Relaxed surfaces of BeSiN2 (Pna21)

Miller indices refer to the conventional cell with roughly a = 5.0 Å, b = 5.7 Å, c = 4.7 Å. A slab's termination, or an adsorbate's site, needn't be the most stable one. Unless it was free, the lattice is the bulk crystal's, which may come from another functional.

A (120) slab (20 Be, 40 N and 20 Si atoms), relaxed in r2SCAN:
80
Lattice="4.6599 0 0 0 11.4598 0 0 0 24.5166" pbc="T T F"
N 1.76 10.033 6.819
N 1.702 1.44 6.874
N 1.694 4.286 6.937
N 1.726 7.139 6.893
Be 0.155 1.454 7.095
Be 0.11 4.271 7.134
Si 0.115 7.172 7.137
Si 0.171 10.075 7.072
Be 2.33 0.045 7.41
Be 2.319 8.639 7.477
N 4.03 8.62 7.506
Si 2.284 2.809 7.604
Si 2.287 5.687 7.633
N 4.039 5.736 7.605
N 4.075 0.01 7.674
N 4.057 2.88 7.705
N 1.745 2.869 9.338
N 1.771 5.753 9.333
Si 4.65 0.028 9.373
Si 0.005 2.87 9.363
Be 0.024 5.714 9.425
N 1.738 8.597 9.385
N 1.709 11.446 9.413
Be 0.028 8.618 9.493
Be 2.3 1.445 10.16
N 4.072 1.446 10.165
Be 2.316 4.281 10.167
N 4.094 4.292 10.189
Si 2.313 7.162 10.17
N 4.071 7.178 10.195
Si 2.295 10.036 10.171
N 4.05 10.053 10.165
Be 4.649 1.437 11.845
Si 4.648 4.303 11.849
N 1.737 7.15 11.817
N 1.761 10.035 11.845
N 1.751 1.434 11.877
N 1.733 4.275 11.851
Si 4.65 7.167 11.861
Be 4.652 10.031 11.852
N 4.081 5.73 12.64
N 4.067 0.014 12.699
Si 2.318 2.861 12.667
N 4.063 2.889 12.665
Be 2.319 5.727 12.671
Be 2.322 8.593 12.665
N 4.091 8.589 12.671
Si 2.32 11.457 12.656
Si 4.643 0.002 14.346
N 1.764 2.872 14.328
Be 4.646 2.883 14.349
Si 4.625 8.588 14.346
N 1.742 11.446 14.321
N 1.742 5.718 14.352
Be 4.63 5.719 14.357
N 1.72 8.571 14.351
Be 2.357 10.006 15.024
Be 2.354 1.451 15.092
Si 2.32 7.136 15.143
N 4.039 7.178 15.104
N 4.068 10.027 15.132
N 4.101 1.411 15.184
Si 2.335 4.294 15.154
N 4.075 4.296 15.179
N 1.727 4.284 16.811
N 1.745 7.154 16.843
N 1.709 1.428 16.912
Si 4.617 1.477 16.883
Si 4.614 4.355 16.913
N 1.7 10.004 17.01
Be 4.649 9.985 17.039
Be 0 7.119 17.106
Be 2.44 2.893 17.383
Be 2.484 5.71 17.421
Si 2.501 8.549 17.444
Si 2.445 11.452 17.379
N 4.056 0.025 17.624
N 4.024 2.878 17.579
N 4.032 5.724 17.642
N 4.09 8.59 17.698

A (010) slab (8 Be, 16 N and 8 Si atoms), relaxed in r2SCAN:
32
Lattice="4.6599 0 0 0 4.9624 0 0 0 23.7787" pbc="T T F"
N 4.009 4.566 6.842
N 1.71 2.918 6.914
Be 2.444 4.416 7.045
Si 0.075 3.134 7.093
Be 4.645 0.429 8.208
N 4.06 2.062 8.248
N 1.754 0.404 8.303
Si 2.313 2.037 8.259
N 1.769 2.876 9.714
Si 2.322 4.523 9.737
Be 0 2.883 9.762
N 4.068 4.555 9.754
N 1.738 0.377 11.154
Si 4.651 0.407 11.166
N 4.094 2.049 11.187
Be 2.325 2.054 11.168
N 1.738 2.858 12.625
Si 4.651 2.888 12.613
Be 2.325 4.535 12.611
N 4.094 4.53 12.592
Be 0 0.401 14.017
Si 2.322 2.042 14.041
N 4.068 2.074 14.025
N 1.769 0.395 14.065
N 1.754 2.885 15.476
Si 2.313 4.519 15.52
N 4.06 4.543 15.53
Be 4.645 2.91 15.57
Si 0.075 0.653 16.686
Be 2.444 1.935 16.734
N 1.71 0.437 16.865
N 4.009 2.085 16.937

A (100) slab (12 Be, 24 N and 12 Si atoms), relaxed in r2SCAN:
48
Lattice="4.6599 0 0 0 5.7294 0 0 0 26.9732" pbc="T T F"
N 4.026 0.684 6.88
N 4.055 3.567 6.903
Be 2.481 0.702 7.095
Si 2.436 3.577 7.11
Be 4.63 5.054 7.54
N 1.706 2.137 7.567
Si 4.607 2.069 7.576
N 1.735 5.006 7.682
N 4.104 2.148 9.315
Be 2.361 2.148 9.403
Si 2.332 5.024 9.369
N 4.059 5.024 9.398
N 1.734 0.718 10.143
Be 4.646 3.579 10.148
Si 4.638 0.732 10.162
N 1.763 3.596 10.174
Be 2.33 0.727 11.841
N 4.094 0.746 11.82
Si 2.327 3.587 11.825
N 4.07 3.571 11.855
N 1.74 2.171 12.639
Be 4.654 5.021 12.647
Si 4.653 2.155 12.668
N 1.764 5.005 12.659
N 4.094 2.14 14.314
Be 2.324 2.157 14.327
Si 2.323 5.02 14.305
N 4.07 5.036 14.334
N 1.74 0.706 15.118
Si 4.657 0.723 15.149
Be 0 3.592 15.132
N 1.764 3.61 15.154
Be 2.316 0.714 16.825
N 4.093 0.731 16.799
Si 2.308 3.597 16.811
N 4.064 3.582 16.83
Si 0.002 2.16 17.604
N 1.729 2.159 17.575
Be 0.031 5.013 17.57
N 1.774 5.012 17.658
N 4.065 2.141 19.291
Be 2.3 2.189 19.434
Si 2.277 4.934 19.397
N 4.036 5.001 19.406
Si 0.106 0.713 19.863
Be 0.151 3.567 19.878
N 1.725 0.703 20.07
N 1.696 3.549 20.093

A (010) slab (12 Be, 24 N and 12 Si atoms), relaxed in r2SCAN with the first 24 atoms held:
48
Lattice="4.6599 0 0 0 4.9624 0 0 0 29.5082" pbc="T T F"
N 1.744 0.394 11.158
Si 4.656 0.424 11.173
Be 2.329 2.069 11.175
N 4.096 2.063 11.189
N 1.744 2.875 12.62
Si 4.656 2.905 12.605
N 4.096 4.544 12.589
Be 2.329 4.551 12.604
Be 4.659 0.412 14.039
Si 2.326 2.058 14.038
N 4.074 2.087 14.023
N 1.766 0.418 14.054
N 1.766 2.899 15.454
Be 4.659 2.893 15.469
Si 2.326 4.539 15.47
N 4.074 4.569 15.485
N 1.744 0.394 16.888
Si 4.656 0.424 16.903
Be 2.329 2.069 16.904
N 4.096 2.063 16.919
N 1.744 2.875 18.35
Si 4.656 2.905 18.335
N 4.096 4.544 18.319
Be 2.329 4.551 18.334
N 4.014 4.582 6.846
N 1.715 2.935 6.918
Be 2.449 4.432 7.049
Si 0.081 3.151 7.097
Be 4.65 0.445 8.213
N 1.76 0.42 8.306
Si 2.318 2.054 8.263
N 4.065 2.078 8.253
N 1.773 2.892 9.718
Si 2.328 4.54 9.74
Be 0.004 2.899 9.764
N 4.074 4.572 9.757
Be 0.004 0.418 19.744
N 1.773 0.411 19.79
Si 2.328 2.059 19.768
N 4.074 2.091 19.751
N 1.76 2.901 21.202
Si 2.318 4.535 21.245
Be 4.65 2.926 21.295
N 4.065 4.56 21.255
Si 0.081 0.669 22.411
Be 2.449 1.951 22.459
N 1.715 0.454 22.59
N 4.014 2.101 22.662

A (120) slab (32 Be, 64 N and 32 Si atoms), relaxed in r2SCAN with the first 48 atoms held:
128
Lattice="4.6599 0 0 0 11.4598 0 0 0 31.9595" pbc="T T F"
N 4.074 0.011 12.695
Si 2.326 2.857 12.667
N 4.074 2.89 12.669
Be 2.329 5.733 12.671
N 4.096 5.735 12.655
Be 2.329 8.597 12.674
N 4.096 8.584 12.683
Si 2.326 11.452 12.667
Si 4.656 0.01 14.331
N 1.766 2.878 14.314
Be 4.659 2.865 14.324
N 1.766 5.727 14.342
Be 4.659 5.729 14.326
N 1.744 8.571 14.329
Si 4.656 8.605 14.331
N 1.744 11.451 14.303
Si 2.326 4.29 15.148
Si 2.326 7.155 15.148
N 4.074 7.188 15.15
N 4.096 10.032 15.136
Be 2.329 1.434 15.155
N 4.096 1.421 15.164
N 4.074 4.308 15.176
Be 2.329 10.031 15.152
N 1.744 1.409 16.81
Si 4.656 1.443 16.812
N 1.744 4.289 16.784
Si 4.656 4.307 16.812
N 1.766 7.176 16.795
Be 4.659 7.163 16.805
N 1.766 10.025 16.823
Be 4.659 10.026 16.807
N 4.074 0.026 17.631
Be 2.329 2.869 17.633
N 4.096 2.87 17.617
Be 2.329 5.732 17.636
N 4.096 5.719 17.645
Si 2.326 8.588 17.629
Si 2.326 11.452 17.629
N 4.074 8.606 17.657
N 1.766 0.014 19.276
Be 4.659 0.001 19.286
N 1.766 2.863 19.304
Be 4.659 2.864 19.288
N 1.744 5.707 19.291
Si 4.656 5.74 19.293
N 1.744 8.587 19.265
Si 4.656 8.605 19.293
N 1.77 10.034 6.821
N 1.711 1.441 6.876
N 1.704 4.287 6.936
N 1.737 7.139 6.891
Be 0.164 1.455 7.096
Be 0.12 4.272 7.134
Si 0.126 7.173 7.137
Si 0.181 10.076 7.073
Be 2.337 0.046 7.421
Be 2.327 8.64 7.483
N 4.041 8.621 7.512
Si 2.294 2.81 7.605
Si 2.297 5.688 7.632
N 4.049 5.738 7.607
N 4.085 0.011 7.674
N 4.066 2.883 7.707
N 1.755 2.871 9.338
N 1.781 5.754 9.331
Si 0.001 0.029 9.373
Si 0.015 2.872 9.364
Be 0.034 5.714 9.424
N 1.749 8.597 9.381
N 1.721 11.446 9.407
Be 0.037 8.619 9.488
Be 2.31 1.445 10.163
N 4.083 1.447 10.165
Be 2.325 4.283 10.168
N 4.104 4.295 10.193
Si 2.321 7.163 10.168
N 4.081 7.178 10.199
Si 2.304 10.037 10.171
N 4.061 10.052 10.165
Be 0.002 1.432 11.842
N 1.746 4.277 11.849
N 1.747 7.15 11.813
Be 0.004 10.036 11.849
N 1.77 10.033 11.84
N 1.764 1.432 11.87
Si 0.001 4.303 11.85
Si 0.002 7.17 11.859
Si 2.332 1.428 20.1
N 4.077 1.447 20.146
Si 2.331 4.294 20.109
N 4.076 4.32 20.11
Be 2.332 7.165 20.118
N 4.094 7.165 20.09
Be 2.334 10.022 20.11
N 4.1 10.024 20.12
N 1.751 1.419 21.76
Si 4.651 1.434 21.792
N 1.774 4.302 21.766
Be 4.655 4.314 21.792
N 1.753 7.151 21.795
Be 4.64 7.152 21.796
N 1.731 10.005 21.794
Si 4.634 10.02 21.789
Be 2.364 2.883 22.536
Be 2.367 11.438 22.472
N 4.079 0 22.579
N 4.111 2.844 22.629
Si 2.345 5.725 22.595
N 4.085 5.726 22.622
Si 2.331 8.568 22.587
N 4.051 8.611 22.552
Si 4.627 2.909 24.328
N 1.736 5.714 24.252
N 1.755 8.586 24.285
N 1.719 2.859 24.353
Si 4.624 5.787 24.355
N 1.711 11.436 24.448
Be 0.007 8.551 24.539
Be 4.657 11.417 24.476
Si 2.456 1.424 24.823
Be 2.45 4.326 24.826
Be 2.494 7.142 24.863
Si 2.511 9.981 24.886
N 4.034 4.311 25.024
N 4.067 1.458 25.068
N 4.041 7.157 25.084
N 4.1 10.023 25.139

A (100) slab (20 Be, 40 N and 20 Si atoms), relaxed in r2SCAN with the first 32 atoms held:
80
Lattice="4.6599 0 0 0 5.7294 0 0 0 36.898" pbc="T T F"
Be 2.329 2.147 14.315
N 4.096 2.132 14.309
Si 2.326 5.013 14.304
N 4.074 5.028 14.333
N 1.744 0.701 15.121
N 1.766 3.597 15.145
Be 4.659 3.582 15.139
Si 4.656 0.716 15.151
Be 2.329 0.718 16.797
N 4.096 0.732 16.79
Si 2.326 3.581 16.785
N 4.074 3.566 16.815
Si 4.656 2.148 17.632
N 1.744 2.163 17.602
N 1.766 4.997 17.627
Be 4.659 5.012 17.62
Be 2.329 2.147 19.278
N 4.096 2.132 19.271
Si 2.326 5.013 19.266
N 4.074 5.028 19.296
N 1.744 0.701 20.083
Si 4.656 0.716 20.113
N 1.766 3.597 20.108
Be 4.659 3.582 20.101
Si 2.326 3.581 21.747
Be 2.329 0.718 21.759
N 4.096 0.732 21.752
N 4.074 3.566 21.777
Si 4.656 2.148 22.594
N 1.744 2.163 22.564
N 1.766 4.997 22.589
Be 4.659 5.012 22.583
N 4.027 0.679 6.878
N 4.056 3.562 6.901
Be 2.482 0.697 7.094
Si 2.437 3.572 7.107
Be 4.632 5.048 7.537
N 1.708 2.131 7.565
Si 4.609 2.063 7.574
N 1.736 5 7.679
N 4.105 2.14 9.312
Be 2.362 2.141 9.401
Si 2.333 5.017 9.367
N 4.06 5.016 9.395
N 1.735 0.71 10.14
Be 4.648 3.572 10.145
Si 4.639 0.725 10.159
N 1.764 3.589 10.172
Be 2.333 0.719 11.837
N 4.097 0.737 11.817
Si 2.33 3.58 11.822
N 4.072 3.563 11.852
N 1.742 2.163 12.635
Be 4.656 5.013 12.646
Si 4.654 2.148 12.666
N 1.766 4.998 12.658
N 4.096 2.133 24.239
Si 2.324 5.012 24.232
Be 2.326 2.149 24.252
N 4.072 5.028 24.263
N 1.742 0.698 25.046
Si 0 0.715 25.076
Be 0.003 3.584 25.061
N 1.767 3.602 25.081
N 4.094 0.724 26.726
Si 2.309 3.589 26.739
Be 2.318 0.707 26.753
N 4.065 3.575 26.758
Si 0.003 2.152 27.531
N 1.73 2.152 27.503
Be 0.032 5.006 27.497
N 1.775 5.005 27.586
N 4.066 2.135 29.219
Si 2.279 4.928 29.324
N 4.038 4.996 29.333
Be 2.302 2.184 29.361
Si 0.107 0.707 29.791
Be 0.152 3.561 29.804
N 1.726 0.697 29.997
N 1.697 3.544 30.02
